Relaxed surfaces of Hf3N4 (C2/m)

Miller indices refer to the conventional cell with roughly a = 10.6 Å, b = 3.2 Å, c = 5.5 Å, beta = 100.0°. A slab's termination, or an adsorbate's site, needn't be the most stable one. Unless it was free, the lattice is the bulk crystal's, which may come from another functional.

A (001) slab (9 Hf and 12 N atoms), relaxed in r2SCAN+rVV10:
21
Lattice="3.1936 0 0 -1.5968 5.2735 0 0 0 29.5182" pbc="T T F"
N 0 4.883 7.536
Hf 1.596 3.735 7.987
N 0 2.202 8.742
Hf 1.596 0.834 9.258
N 1.596 4.576 9.914
Hf 0 3.237 10.839
N 1.596 1.869 11.182
N 0 3.409 12.917
Hf 1.596 2.046 13.269
N 0 0.681 14.159
Hf 0 4.523 14.759
N 1.596 3.092 15.359
Hf 0 1.726 16.249
N 1.597 0.363 16.601
N 0 1.903 18.336
Hf 1.597 0.535 18.679
N 1.597 4.47 19.604
Hf 0.001 2.938 20.261
N 1.597 1.57 20.776
Hf 0 0.037 21.531
N 0 4.163 21.982

A (203) slab (21 Hf and 28 N atoms), relaxed in r2SCAN+rVV10:
49
Lattice="3.1936 0 0 -1.5968 18.1487 0 0 0 25.601" pbc="T T F"
N 1.597 0.885 7.613
Hf 1.597 17.775 7.729
N 0 16.131 7.983
N 0 13.169 8.282
Hf 1.597 14.601 8.342
N 0 10.252 8.582
Hf 1.597 11.53 8.649
N 0 5.947 9.102
Hf 1.597 4.725 9.196
N 0 3.046 9.489
Hf 1.597 1.598 9.568
N 1.597 18.082 9.817
N 1.597 15.166 10.282
Hf 0 16.601 10.369
Hf 0 9.736 10.531
N 1.597 11.129 10.685
N 1.597 8.115 11.016
Hf 0 6.621 11.086
N 1.597 4.993 11.288
N 1.597 2.03 11.744
Hf 0 3.431 11.813
Hf 1.597 14.704 12.347
N 0 16.144 12.373
N 0 13.145 12.683
Hf 1.597 11.591 12.801
N 0 10.037 12.918
N 0 7.038 13.228
Hf 1.597 8.478 13.254
Hf 1.597 1.602 13.788
N 0 3.003 13.857
N 0 0.04 14.313
Hf 0 16.561 14.515
N 1.597 15.067 14.585
N 1.597 12.053 14.916
Hf 0 13.446 15.07
Hf 0 6.581 15.232
N 1.597 8.016 15.319
N 1.597 5.099 15.784
Hf 0 3.435 16.033
N 1.597 1.988 16.112
Hf 0 0.308 16.405
N 0 17.235 16.499
Hf 1.597 11.652 16.952
N 0 12.93 17.019
Hf 1.597 8.581 17.259
N 0 10.013 17.319
N 0 7.051 17.618
Hf 1.597 5.407 17.872
N 0 4.148 17.988

A (101) slab (15 Hf and 20 N atoms), relaxed in r2SCAN+rVV10:
35
Lattice="3.1936 0 0 0 13.2096 0 0 0 24.0558" pbc="T T F"
Hf 0 0.112 7.68
N 1.597 1.37 7.708
N 1.597 5.762 7.682
N 1.597 8.691 7.732
N 1.597 11.661 7.765
Hf 0 7.023 7.896
Hf 0 10.109 7.957
Hf 1.597 5.027 9.559
Hf 1.597 1.872 9.713
N 0 0.209 9.793
N 0 3.355 9.84
N 0 6.39 9.873
N 0 10.464 9.948
Hf 1.597 11.872 10.197
N 1.597 2.022 11.919
Hf 0 9.763 11.948
N 1.597 5.043 11.961
Hf 0 6.605 12.028
Hf 0 3.447 12.108
N 1.597 8.167 12.095
N 1.597 11.187 12.137
Hf 1.597 1.338 13.859
N 0 2.746 14.107
N 0 6.819 14.183
N 0 9.855 14.216
Hf 1.597 11.338 14.343
N 0 13.001 14.263
Hf 1.597 8.182 14.497
Hf 0 3.101 16.099
Hf 0 6.186 16.16
N 1.597 1.548 16.291
N 1.597 4.518 16.324
N 1.597 11.84 16.348
N 1.597 7.448 16.374
Hf 0 13.097 16.376
